Relaxed structures from a DFT study of O at the (20-21)[1-210] symmetric tilt grain boundary in hcp Ru

They can include metastable forms and reference structures, such as a clean host or a free molecule. Learned potentials proposed many of the starting structures, and made any amorphous part.

A periodic cell (ORu132), relaxed in r2SCAN with the first 18 atoms held:
133
Lattice="8.1123 0 0 -4.0562 8.8405 0 0 0 25.0707" pbc="T T T"
Ru 1.352 1.648 0
Ru 4.056 1.648 0
Ru 6.76 1.648 0
Ru -1.352 8.221 0
Ru 1.352 8.221 0
Ru 4.056 8.221 0
Ru -1.352 4.112 1.175
Ru 1.352 4.112 1.175
Ru 4.056 4.112 1.175
Ru -2.704 6.351 1.331
Ru 0 6.351 1.331
Ru 2.704 6.351 1.331
Ru -2.704 6.351 23.74
Ru 0 6.351 23.74
Ru 2.704 6.351 23.74
Ru -1.352 4.112 23.895
Ru 1.352 4.112 23.895
Ru 4.056 4.112 23.895
Ru 1.35 0.004 2.199
Ru 4.053 0.007 2.198
Ru 6.756 0.004 2.199
Ru 0 2.247 2.361
Ru 2.706 2.247 2.358
Ru 5.405 2.247 2.359
Ru -0.001 4.713 3.379
Ru 2.704 4.715 3.379
Ru 5.407 4.715 3.379
Ru -1.346 6.997 3.501
Ru 1.345 6.997 3.501
Ru 4.055 6.999 3.509
Ru -0.003 0.616 4.477
Ru 2.702 0.614 4.474
Ru 5.405 0.613 4.475
Ru 1.356 2.867 4.648
Ru 6.757 2.867 4.647
Ru 4.056 2.862 4.655
Ru 4.052 5.35 5.601
Ru -1.363 5.36 5.591
Ru 1.356 5.36 5.592
Ru -2.691 7.618 5.787
Ru 0 7.613 5.8
Ru 2.691 7.618 5.786
Ru 1.346 1.248 6.709
Ru 4.053 1.229 6.73
Ru 6.758 1.248 6.709
Ru 0 3.534 6.842
Ru 2.71 3.483 6.905
Ru 5.403 3.483 6.904
Ru -2.695 5.947 7.849
Ru 2.69 5.947 7.849
Ru -0.002 5.974 7.871
Ru 4.057 8.076 7.912
Ru -1.352 8.224 8.061
Ru 1.353 8.224 8.06
Ru -0.002 2.177 8.917
Ru 2.708 1.857 9.028
Ru 5.4 1.856 9.028
Ru 4.056 4.116 9.139
Ru -1.396 4.174 9.162
Ru 1.394 4.175 9.161
O 0 0.368 9.451
Ru -1.324 6.535 10.19
Ru 1.32 6.535 10.19
Ru 4.055 6.523 10.181
Ru 0 8.829 10.317
Ru -2.545 8.695 10.496
Ru 2.544 8.694 10.496
Ru 1.347 2.477 11.205
Ru 4.051 2.466 11.221
Ru 6.757 2.475 11.205
Ru -0.001 4.686 11.41
Ru 2.706 4.697 11.392
Ru 5.404 4.697 11.392
Ru -0.001 0.595 12.571
Ru 2.688 0.615 12.594
Ru 5.423 0.614 12.594
Ru -2.704 7.162 12.606
Ru -0.003 7.166 12.583
Ru 2.696 7.162 12.607
Ru 2.699 4.718 13.749
Ru 5.411 4.718 13.749
Ru -0.001 4.721 13.756
Ru 1.346 2.478 13.888
Ru 4.053 2.487 13.896
Ru 6.761 2.478 13.888
Ru -2.704 8.83 14.78
Ru -0.001 8.83 14.77
Ru 2.702 8.83 14.78
Ru -1.352 6.588 14.934
Ru 1.348 6.588 14.935
Ru 4.055 6.585 14.938
Ru -1.351 4.119 15.949
Ru 1.349 4.119 15.949
Ru 4.055 4.118 15.948
Ru -0.002 1.842 16.083
Ru 2.704 1.841 16.079
Ru 5.405 1.84 16.079
Ru -1.353 8.221 17.044
Ru 1.352 8.221 17.044
Ru 4.056 8.219 17.047
Ru -2.705 5.97 17.221
Ru -0.002 5.971 17.224
Ru 2.701 5.97 17.221
Ru 0.001 3.482 18.174
Ru 2.705 3.483 18.174
Ru 5.409 3.483 18.174
Ru 1.349 1.226 18.359
Ru 4.053 1.226 18.358
Ru 6.758 1.225 18.359
Ru -2.703 7.609 19.285
Ru 0 7.608 19.287
Ru 2.704 7.608 19.285
Ru -1.355 5.348 19.468
Ru 1.349 5.348 19.468
Ru 4.054 5.349 19.47
Ru 1.352 2.86 20.425
Ru 4.056 2.86 20.425
Ru 6.76 2.86 20.424
Ru -0.001 0.611 20.602
Ru 2.703 0.611 20.601
Ru 5.407 0.611 20.602
Ru -1.353 6.992 21.561
Ru 1.352 6.993 21.561
Ru 4.056 6.992 21.563
Ru -0.001 4.712 21.692
Ru 2.703 4.712 21.691
Ru 5.407 4.712 21.691
Ru -0.001 2.245 22.712
Ru 2.703 2.246 22.71
Ru 5.408 2.246 22.71
Ru 1.35 0.003 22.873
Ru 4.054 0.003 22.873
Ru 6.758 0.003 22.873

A periodic cell (ORu132), relaxed in r2SCAN with the first 18 atoms held:
133
Lattice="8.1123 0 0 -4.0562 8.8405 0 0 0 25.0707" pbc="T T T"
Ru 1.352 1.648 0
Ru 4.056 1.648 0
Ru 6.76 1.648 0
Ru -1.352 8.221 0
Ru 1.352 8.221 0
Ru 4.056 8.221 0
Ru -1.352 4.112 1.175
Ru 1.352 4.112 1.175
Ru 4.056 4.112 1.175
Ru -2.704 6.351 1.331
Ru 0 6.351 1.331
Ru 2.704 6.351 1.331
Ru -2.704 6.351 23.74
Ru 0 6.351 23.74
Ru 2.704 6.351 23.74
Ru -1.352 4.112 23.895
Ru 1.352 4.112 23.895
Ru 4.056 4.112 23.895
Ru 1.349 0.003 2.197
Ru 4.053 0.003 2.198
Ru 6.757 0.003 2.197
Ru 0 2.246 2.359
Ru 2.704 2.246 2.359
Ru 5.408 2.246 2.358
Ru -0.001 4.712 3.38
Ru 2.701 4.712 3.379
Ru 5.408 4.712 3.378
Ru -1.351 6.992 3.509
Ru 1.349 6.993 3.51
Ru 4.055 6.993 3.51
Ru -0.004 0.613 4.466
Ru 2.701 0.609 4.468
Ru 5.405 0.609 4.468
Ru 1.351 2.86 4.646
Ru 4.056 2.861 4.646
Ru 6.76 2.86 4.645
Ru -1.358 5.349 5.599
Ru 1.349 5.348 5.599
Ru 4.052 5.351 5.6
Ru -2.709 7.607 5.777
Ru 0 7.606 5.784
Ru 2.708 7.606 5.776
Ru 1.346 1.226 6.708
Ru 4.052 1.23 6.704
Ru 6.758 1.226 6.708
Ru -0.001 3.486 6.901
Ru 2.706 3.487 6.891
Ru 5.406 3.487 6.891
Ru -2.708 5.973 7.855
Ru -0.004 5.974 7.86
Ru 2.7 5.973 7.855
Ru -1.364 8.226 8.033
Ru 1.361 8.226 8.033
Ru 4.056 8.216 8.03
Ru -0.004 1.849 8.996
Ru 2.69 1.859 8.973
Ru 5.415 1.858 8.974
Ru -1.36 4.123 9.123
Ru 1.356 4.122 9.122
Ru 4.054 4.111 9.13
Ru 4.055 0.034 10.138
Ru -1.36 6.555 10.121
Ru 1.351 6.554 10.123
Ru 4.051 6.573 10.158
Ru -2.716 8.813 10.302
Ru 2.711 8.811 10.302
Ru 1.355 2.455 11.19
Ru 4.051 2.492 11.201
Ru 6.749 2.457 11.188
Ru -0.001 4.608 11.303
Ru 2.699 4.709 11.363
Ru 5.406 4.709 11.363
O 0.003 8.494 12.029
Ru 0 0.592 12.536
Ru -2.71 7.178 12.543
Ru 2.693 7.178 12.543
Ru 2.531 0.695 12.569
Ru 5.582 0.7 12.569
Ru -0.04 6.647 12.561
Ru 2.695 4.718 13.73
Ru 5.414 4.718 13.73
Ru 0.002 4.6 13.821
Ru 1.352 2.481 13.908
Ru 4.054 2.492 13.881
Ru 6.758 2.484 13.909
Ru 4.056 0.026 14.795
Ru -2.702 8.828 14.771
Ru 2.699 8.827 14.77
Ru -1.354 6.588 14.947
Ru 1.35 6.588 14.943
Ru 4.053 6.579 14.922
Ru 4.055 4.121 15.948
Ru -1.364 4.128 15.977
Ru 1.364 4.127 15.977
Ru -0.002 1.839 16.086
Ru 2.704 1.852 16.083
Ru 5.406 1.852 16.082
Ru -1.356 8.229 17.031
Ru 1.354 8.229 17.03
Ru 4.056 8.225 17.048
Ru -2.709 5.981 17.219
Ru -0.002 5.981 17.217
Ru 2.704 5.982 17.219
Ru 0.001 3.487 18.18
Ru 2.71 3.487 18.183
Ru 5.404 3.486 18.184
Ru 1.351 1.228 18.361
Ru 4.054 1.225 18.361
Ru 6.758 1.228 18.361
Ru -2.702 7.611 19.286
Ru 0.001 7.609 19.285
Ru 2.703 7.612 19.286
Ru -1.356 5.351 19.471
Ru 1.352 5.352 19.472
Ru 4.053 5.354 19.473
Ru 1.353 2.862 20.427
Ru 4.056 2.862 20.429
Ru 6.76 2.862 20.427
Ru -0.001 0.613 20.602
Ru 2.704 0.61 20.603
Ru 5.406 0.611 20.603
Ru -1.353 6.993 21.561
Ru 1.351 6.994 21.562
Ru 4.055 6.994 21.563
Ru -0.001 4.713 21.691
Ru 2.703 4.713 21.693
Ru 5.408 4.713 21.692
Ru -0.001 2.245 22.713
Ru 2.704 2.246 22.712
Ru 5.408 2.246 22.712
Ru 1.35 0.003 22.873
Ru 4.054 0.004 22.873
Ru 6.758 0.003 22.873

A periodic cell (ORu132), relaxed in r2SCAN with the first 18 atoms held:
133
Lattice="8.1123 0 0 -4.0562 8.8405 0 0 0 25.0707" pbc="T T T"
Ru 1.352 1.648 0
Ru 4.056 1.648 0
Ru 6.76 1.648 0
Ru -1.352 8.221 0
Ru 1.352 8.221 0
Ru 4.056 8.221 0
Ru -1.352 4.112 1.175
Ru 1.352 4.112 1.175
Ru 4.056 4.112 1.175
Ru -2.704 6.351 1.331
Ru 0 6.351 1.331
Ru 2.704 6.351 1.331
Ru -2.704 6.351 23.74
Ru 0 6.351 23.74
Ru 2.704 6.351 23.74
Ru -1.352 4.112 23.895
Ru 1.352 4.112 23.895
Ru 4.056 4.112 23.895
Ru -2.706 8.838 2.197
Ru -0.003 8.837 2.199
Ru 2.701 8.838 2.198
Ru 0.002 2.24 2.355
Ru 2.703 2.24 2.355
Ru 5.408 2.241 2.359
Ru -0.002 4.704 3.38
Ru 2.704 4.704 3.38
Ru 5.407 4.708 3.381
Ru -1.355 6.984 3.509
Ru 1.352 6.983 3.513
Ru 4.059 6.984 3.509
Ru -0.002 0.601 4.468
Ru 2.7 0.601 4.467
Ru 5.405 0.597 4.467
Ru 4.062 2.849 4.633
Ru 6.755 2.849 4.633
Ru 1.352 2.852 4.642
Ru -1.354 5.337 5.605
Ru 1.348 5.339 5.607
Ru 4.051 5.337 5.604
Ru -2.704 7.591 5.794
Ru -0.002 7.596 5.788
Ru 2.706 7.596 5.789
Ru 1.349 1.204 6.709
Ru 4.046 1.21 6.698
Ru 6.765 1.21 6.699
Ru -0.005 3.476 6.891
Ru 2.711 3.475 6.892
Ru 5.408 3.469 6.905
Ru -2.707 5.961 7.865
Ru 0.002 5.969 7.857
Ru 2.697 5.969 7.857
Ru -1.358 8.197 8.044
Ru 1.352 8.233 7.993
Ru 4.062 8.198 8.044
Ru -0.015 1.8 8.983
Ru 2.713 1.8 8.982
Ru 5.405 1.822 8.978
Ru 1.352 3.962 9.015
Ru -1.36 4.099 9.102
Ru 4.063 4.099 9.102
Ru 1.348 6.871 10.108
Ru -1.346 6.542 10.198
Ru 4.043 6.542 10.198
Ru 4.007 0.016 10.333
Ru 6.806 0.017 10.333
Ru -2.705 8.789 10.315
O 1.351 5.057 10.62
Ru 1.348 2.405 11.188
Ru 4.087 2.411 11.176
Ru 6.721 2.412 11.177
Ru 5.407 4.695 11.308
Ru -0.196 4.517 11.603
Ru 2.897 4.516 11.604
Ru -2.709 7.165 12.535
Ru 0.003 0.617 12.551
Ru 2.698 0.617 12.551
Ru 5.406 0.611 12.556
Ru -0.008 7.207 12.572
Ru 2.703 7.207 12.57
Ru 5.406 4.758 13.736
Ru 1.348 2.502 13.875
Ru 4.051 2.498 13.874
Ru 6.757 2.498 13.874
Ru 0.012 4.794 13.85
Ru 2.688 4.795 13.851
Ru 1.35 0.026 14.758
Ru 4.048 0.025 14.759
Ru 6.765 0.025 14.758
Ru -1.372 6.638 14.949
Ru 4.071 6.638 14.949
Ru 1.349 6.662 14.967
Ru -1.362 4.143 15.941
Ru 4.062 4.142 15.942
Ru 1.349 4.132 15.967
Ru -0.004 1.865 16.076
Ru 2.704 1.865 16.076
Ru 5.406 1.867 16.069
Ru -1.354 8.251 17.045
Ru 1.351 8.251 17.049
Ru 4.056 8.251 17.045
Ru -2.707 5.996 17.224
Ru -0.007 5.997 17.224
Ru 2.706 5.997 17.224
Ru -0.004 3.504 18.183
Ru 2.708 3.504 18.183
Ru 5.409 3.502 18.181
Ru 1.349 1.249 18.36
Ru 4.052 1.249 18.359
Ru 6.758 1.249 18.359
Ru -2.704 7.626 19.285
Ru -0.001 7.626 19.282
Ru 2.705 7.626 19.283
Ru -1.356 5.365 19.473
Ru 1.348 5.365 19.47
Ru 4.053 5.366 19.473
Ru 1.352 2.875 20.426
Ru 4.056 2.874 20.426
Ru 6.76 2.874 20.426
Ru -0.002 0.624 20.602
Ru 2.703 0.624 20.602
Ru 5.407 0.624 20.601
Ru -1.354 7.003 21.563
Ru 1.351 7.003 21.562
Ru 4.055 7.003 21.562
Ru -0.001 4.721 21.693
Ru 2.704 4.721 21.693
Ru 5.407 4.721 21.692
Ru -0.001 2.25 22.71
Ru 5.408 2.249 22.712
Ru 2.704 2.25 22.71
Ru 1.35 0.007 22.873
Ru 4.054 0.007 22.874
Ru 6.759 0.007 22.874

A periodic cell (ORu132), relaxed in r2SCAN with the first 18 atoms held:
133
Lattice="8.1123 0 0 -4.0562 8.8405 0 0 0 25.0707" pbc="T T T"
Ru 1.352 1.648 0
Ru 4.056 1.648 0
Ru 6.76 1.648 0
Ru -1.352 8.221 0
Ru 1.352 8.221 0
Ru 4.056 8.221 0
Ru -1.352 4.112 1.175
Ru 1.352 4.112 1.175
Ru 4.056 4.112 1.175
Ru -2.704 6.351 1.331
Ru 0 6.351 1.331
Ru 2.704 6.351 1.331
Ru -2.704 6.351 23.74
Ru 0 6.351 23.74
Ru 2.704 6.351 23.74
Ru -1.352 4.112 23.895
Ru 1.352 4.112 23.895
Ru 4.056 4.112 23.895
Ru 1.35 0.007 2.2
Ru 4.053 0.006 2.2
Ru 6.759 0.006 2.2
Ru 5.408 2.247 2.356
Ru 0 2.251 2.363
Ru 2.704 2.25 2.363
Ru -0.005 4.716 3.385
Ru 2.706 4.716 3.385
Ru 5.407 4.707 3.368
Ru -1.356 6.995 3.509
Ru 1.352 7.003 3.511
Ru 4.059 6.996 3.51
Ru 0.002 0.623 4.471
Ru 2.696 0.622 4.47
Ru 5.405 0.628 4.46
Ru 1.352 2.876 4.658
Ru 4.057 2.869 4.657
Ru 6.759 2.868 4.657
Ru -1.348 5.345 5.591
Ru 4.045 5.344 5.591
Ru 1.349 5.362 5.605
Ru -2.704 7.62 5.793
Ru -0.005 7.631 5.762
Ru 2.71 7.631 5.762
Ru 1.348 1.235 6.719
Ru 4.052 1.225 6.726
Ru 6.756 1.226 6.727
Ru -0.005 3.472 6.919
Ru 2.711 3.473 6.919
Ru 5.409 3.497 6.921
Ru -0.147 6.062 7.756
Ru 2.845 6.063 7.756
Ru -2.707 5.967 7.914
Ru -1.376 8.246 8.052
Ru 4.079 8.245 8.052
Ru 1.351 8.26 8.063
O 1.349 5.647 8.872
Ru -0.044 1.786 9.008
Ru 2.742 1.787 9.007
Ru 5.405 1.838 9.042
Ru 1.35 3.793 9.239
Ru -1.355 4.096 9.163
Ru 4.056 4.096 9.162
Ru -1.346 6.58 10.181
Ru 4.045 6.581 10.181
Ru -2.706 8.815 10.346
Ru 4.032 0.027 10.368
Ru 6.782 0.027 10.367
Ru 1.348 6.762 10.427
Ru 4.054 2.474 11.243
Ru 6.752 2.474 11.242
Ru 1.348 2.41 11.287
Ru 0.006 4.692 11.391
Ru 2.696 4.692 11.392
Ru 5.407 4.725 11.378
Ru -0.003 0.598 12.578
Ru 2.703 0.598 12.578
Ru 5.405 0.611 12.575
Ru -2.709 7.172 12.563
Ru -0.018 7.179 12.587
Ru 2.713 7.179 12.587
Ru -0.004 4.705 13.735
Ru 2.703 4.706 13.736
Ru 5.406 4.708 13.733
Ru 1.348 2.475 13.905
Ru 4.05 2.473 13.896
Ru 6.758 2.472 13.896
Ru -2.705 8.816 14.776
Ru -0.002 8.813 14.769
Ru 2.704 8.814 14.769
Ru -1.361 6.566 14.943
Ru 1.349 6.571 14.935
Ru 4.06 6.567 14.943
Ru -1.355 4.108 15.951
Ru 1.35 4.114 15.954
Ru 4.055 4.108 15.951
Ru -0.003 1.83 16.078
Ru 2.702 1.83 16.078
Ru 5.406 1.837 16.079
Ru -1.354 8.216 17.043
Ru 1.351 8.216 17.04
Ru 4.055 8.216 17.044
Ru -2.707 5.965 17.218
Ru -0.004 5.964 17.216
Ru 2.702 5.964 17.216
Ru 0 3.477 18.173
Ru 2.704 3.478 18.173
Ru 5.408 3.478 18.174
Ru 1.349 1.22 18.358
Ru 4.054 1.219 18.359
Ru 6.756 1.219 18.359
Ru -2.704 7.603 19.285
Ru 0 7.602 19.283
Ru 2.704 7.602 19.283
Ru -1.356 5.344 19.47
Ru 1.349 5.344 19.469
Ru 4.053 5.343 19.47
Ru 1.352 2.856 20.424
Ru 4.056 2.856 20.424
Ru 6.76 2.856 20.424
Ru -0.002 0.606 20.601
Ru 2.702 0.606 20.602
Ru 5.406 0.607 20.6
Ru -1.353 6.989 21.561
Ru 1.351 6.99 21.562
Ru 4.055 6.989 21.561
Ru -0.001 4.708 21.691
Ru 2.703 4.708 21.691
Ru 5.407 4.709 21.689
Ru -0.001 2.244 22.712
Ru 2.703 2.244 22.712
Ru 5.408 2.244 22.711
Ru 1.35 0 22.87
Ru 4.054 0.001 22.872
Ru 6.758 0.001 22.873

A periodic cell (ORu132), relaxed in r2SCAN with the first 18 atoms held:
133
Lattice="8.1123 0 0 -4.0562 8.8405 0 0 0 25.0707" pbc="T T T"
Ru 1.352 1.648 0
Ru 4.056 1.648 0
Ru 6.76 1.648 0
Ru -1.352 8.221 0
Ru 1.352 8.221 0
Ru 4.056 8.221 0
Ru -1.352 4.112 1.175
Ru 1.352 4.112 1.175
Ru 4.056 4.112 1.175
Ru -2.704 6.351 1.331
Ru 0 6.351 1.331
Ru 2.704 6.351 1.331
Ru -2.704 6.351 23.74
Ru 0 6.351 23.74
Ru 2.704 6.351 23.74
Ru -1.352 4.112 23.895
Ru 1.352 4.112 23.895
Ru 4.056 4.112 23.895
Ru 1.349 0.003 2.194
Ru 4.054 0.002 2.199
Ru 6.757 0.003 2.198
Ru 0.001 2.246 2.359
Ru 2.703 2.247 2.359
Ru 5.408 2.247 2.361
Ru -0.002 4.712 3.382
Ru 2.703 4.712 3.381
Ru 5.407 4.717 3.382
Ru -1.359 6.992 3.504
Ru 1.351 6.991 3.508
Ru 4.061 6.992 3.504
Ru 0.001 0.61 4.463
Ru 2.697 0.61 4.463
Ru 5.405 0.618 4.46
Ru 4.057 2.864 4.64
Ru 6.759 2.864 4.64
Ru 1.352 2.866 4.652
Ru -1.356 5.353 5.609
Ru 1.348 5.353 5.609
Ru 4.053 5.353 5.609
Ru -2.705 7.604 5.793
Ru -0.014 7.608 5.785
Ru 2.717 7.608 5.786
Ru 1.348 1.234 6.718
Ru 4.029 1.241 6.691
Ru 6.78 1.242 6.692
Ru 0 3.494 6.905
Ru 2.704 3.494 6.906
Ru 5.408 3.478 6.913
Ru 1.352 8.283 7.85
Ru 0.003 5.942 7.871
Ru 2.695 5.943 7.87
Ru -2.707 5.969 7.874
Ru -1.358 8.207 8.053
Ru 4.061 8.207 8.052
Ru 0.009 1.84 8.989
Ru 2.689 1.84 8.989
Ru 5.404 1.861 8.996
Ru 1.35 4.041 9.113
Ru -1.359 4.105 9.135
Ru 4.06 4.106 9.136
O 1.351 7.982 9.741
Ru -1.357 6.513 10.213
Ru 4.056 6.515 10.212
Ru 1.349 6.199 10.308
Ru -2.704 8.767 10.309
Ru 3.891 0.096 10.374
Ru 6.925 0.096 10.375
Ru 1.347 2.441 11.205
Ru 4.057 2.461 11.216
Ru 6.747 2.461 11.217
Ru 5.406 4.687 11.386
Ru -0.05 4.592 11.486
Ru 2.749 4.592 11.486
Ru -2.708 7.164 12.541
Ru -0.02 0.598 12.575
Ru 2.722 0.598 12.575
Ru 5.407 0.584 12.553
Ru -0.006 7.146 12.583
Ru 2.702 7.146 12.582
Ru 5.407 4.72 13.745
Ru 0.002 4.723 13.797
Ru 2.7 4.722 13.797
Ru 1.349 2.463 13.88
Ru 4.058 2.469 13.885
Ru 6.753 2.469 13.884
Ru -2.705 8.823 14.77
Ru -0.004 8.825 14.761
Ru 2.707 8.825 14.762
Ru -1.359 6.59 14.938
Ru 4.06 6.59 14.937
Ru 1.351 6.603 14.954
Ru -1.356 4.108 15.948
Ru 4.059 4.108 15.948
Ru 1.351 4.102 15.955
Ru -0.002 1.832 16.075
Ru 2.703 1.832 16.075
Ru 5.407 1.832 16.078
Ru -1.352 8.217 17.041
Ru 1.351 8.216 17.048
Ru 4.055 8.217 17.04
Ru -2.706 5.965 17.219
Ru -0.003 5.966 17.219
Ru 2.703 5.966 17.219
Ru -0.001 3.478 18.176
Ru 2.707 3.478 18.176
Ru 5.409 3.477 18.178
Ru 1.349 1.221 18.358
Ru 4.054 1.221 18.358
Ru 6.758 1.221 18.358
Ru -2.704 7.602 19.283
Ru 0 7.603 19.281
Ru 2.706 7.604 19.281
Ru -1.355 5.343 19.469
Ru 1.349 5.343 19.468
Ru 4.053 5.343 19.469
Ru 1.353 2.857 20.425
Ru 4.056 2.856 20.425
Ru 6.761 2.856 20.425
Ru -0.001 0.607 20.6
Ru 2.703 0.607 20.6
Ru 5.407 0.607 20.6
Ru -1.353 6.99 21.561
Ru 1.351 6.989 21.561
Ru 4.056 6.989 21.56
Ru -0.002 4.709 21.691
Ru 2.704 4.709 21.69
Ru 5.407 4.709 21.691
Ru -0.001 2.243 22.711
Ru 2.704 2.244 22.711
Ru 5.407 2.242 22.712
Ru 1.35 0 22.87
Ru 4.054 0 22.871
Ru 6.759 0 22.871

A periodic cell (ORu132), relaxed in r2SCAN with the first 18 atoms held:
133
Lattice="8.1123 0 0 -4.0562 8.8405 0 0 0 25.0707" pbc="T T T"
Ru 1.352 1.648 0
Ru 4.056 1.648 0
Ru 6.76 1.648 0
Ru -1.352 8.221 0
Ru 1.352 8.221 0
Ru 4.056 8.221 0
Ru -1.352 4.112 1.175
Ru 1.352 4.112 1.175
Ru 4.056 4.112 1.175
Ru -2.704 6.351 1.331
Ru 0 6.351 1.331
Ru 2.704 6.351 1.331
Ru -2.704 6.351 23.74
Ru 0 6.351 23.74
Ru 2.704 6.351 23.74
Ru -1.352 4.112 23.895
Ru 1.352 4.112 23.895
Ru 4.056 4.112 23.895
Ru 1.349 0.008 2.194
Ru 4.051 0.009 2.197
Ru 6.758 0.009 2.197
Ru 0 2.251 2.359
Ru 2.703 2.251 2.359
Ru 5.407 2.252 2.354
Ru -0.001 4.724 3.379
Ru 2.703 4.725 3.379
Ru 5.407 4.721 3.377
Ru -1.354 7.006 3.512
Ru 1.352 7.004 3.507
Ru 4.057 7.007 3.512
Ru -0.006 0.627 4.474
Ru 2.703 0.627 4.473
Ru 5.405 0.621 4.454
Ru 1.352 2.882 4.647
Ru 4.061 2.874 4.645
Ru 6.755 2.873 4.644
Ru -1.361 5.374 5.598
Ru 1.348 5.38 5.592
Ru 4.057 5.374 5.598
Ru -2.704 7.637 5.798
Ru -0.002 7.632 5.795
Ru 2.705 7.632 5.794
Ru 4.041 1.239 6.703
Ru 6.766 1.24 6.704
Ru 1.348 1.251 6.719
Ru -0.007 3.524 6.87
Ru 2.71 3.524 6.87
Ru 5.408 3.518 6.899
Ru -2.708 5.991 7.856
Ru -0.007 5.992 7.852
Ru 2.705 5.993 7.853
Ru 1.351 8.249 8.047
Ru -1.347 8.225 8.06
Ru 4.051 8.225 8.06
Ru -0.15 1.955 8.877
Ru 2.848 1.955 8.877
Ru 5.405 1.837 9.066
Ru -1.368 4.152 9.145
Ru 1.35 4.189 9.13
Ru 4.067 4.153 9.144
O 1.349 1.491 9.977
Ru -1.313 6.541 10.136
Ru 4.011 6.541 10.135
Ru 1.349 6.601 10.179
Ru -0.003 8.818 10.343
Ru 2.704 8.817 10.344
Ru -2.705 8.507 10.474
Ru 4.038 2.49 11.216
Ru 6.768 2.49 11.216
Ru 5.406 4.73 11.364
Ru -0.014 4.758 11.375
Ru 2.713 4.757 11.374
Ru 1.345 2.672 11.481
Ru -0.022 0.573 12.577
Ru 2.724 0.575 12.577
Ru 5.407 0.603 12.551
Ru -2.708 7.129 12.639
Ru 0.008 7.162 12.566
Ru 2.688 7.161 12.566
Ru -0.005 4.702 13.746
Ru 2.707 4.701 13.745
Ru 5.407 4.692 13.739
Ru 1.348 2.45 13.946
Ru 4.054 2.457 13.893
Ru 6.756 2.457 13.892
Ru -2.705 8.805 14.779
Ru 0.001 8.811 14.766
Ru 2.702 8.812 14.766
Ru -1.354 6.563 14.926
Ru 1.351 6.568 14.936
Ru 4.054 6.562 14.928
Ru -1.356 4.104 15.949
Ru 4.058 4.104 15.948
Ru 1.351 4.106 15.955
Ru -0.008 1.82 16.088
Ru 2.708 1.821 16.088
Ru 5.406 1.821 16.084
Ru -1.351 8.204 17.041
Ru 1.351 8.201 17.044
Ru 4.054 8.204 17.042
Ru -2.706 5.956 17.219
Ru -0.001 5.954 17.223
Ru 2.7 5.955 17.223
Ru 0 3.467 18.176
Ru 2.706 3.467 18.176
Ru 5.409 3.469 18.176
Ru 1.349 1.209 18.361
Ru 4.056 1.211 18.361
Ru 6.756 1.211 18.362
Ru -2.704 7.596 19.285
Ru 0 7.596 19.285
Ru 2.705 7.597 19.285
Ru -1.355 5.337 19.468
Ru 1.349 5.338 19.467
Ru 4.053 5.337 19.469
Ru 1.352 2.852 20.425
Ru 4.056 2.852 20.426
Ru 6.76 2.851 20.426
Ru -0.001 0.602 20.602
Ru 2.702 0.603 20.602
Ru 5.407 0.602 20.602
Ru -1.353 6.986 21.561
Ru 1.352 6.986 21.562
Ru 4.055 6.985 21.562
Ru -0.001 4.706 21.691
Ru 2.704 4.706 21.691
Ru 5.408 4.706 21.69
Ru 0 2.242 22.712
Ru 2.704 2.241 22.712
Ru 5.408 2.243 22.712
Ru 1.35 -0.001 22.872
Ru 4.054 -0.001 22.873
Ru 2.702 8.839 22.872
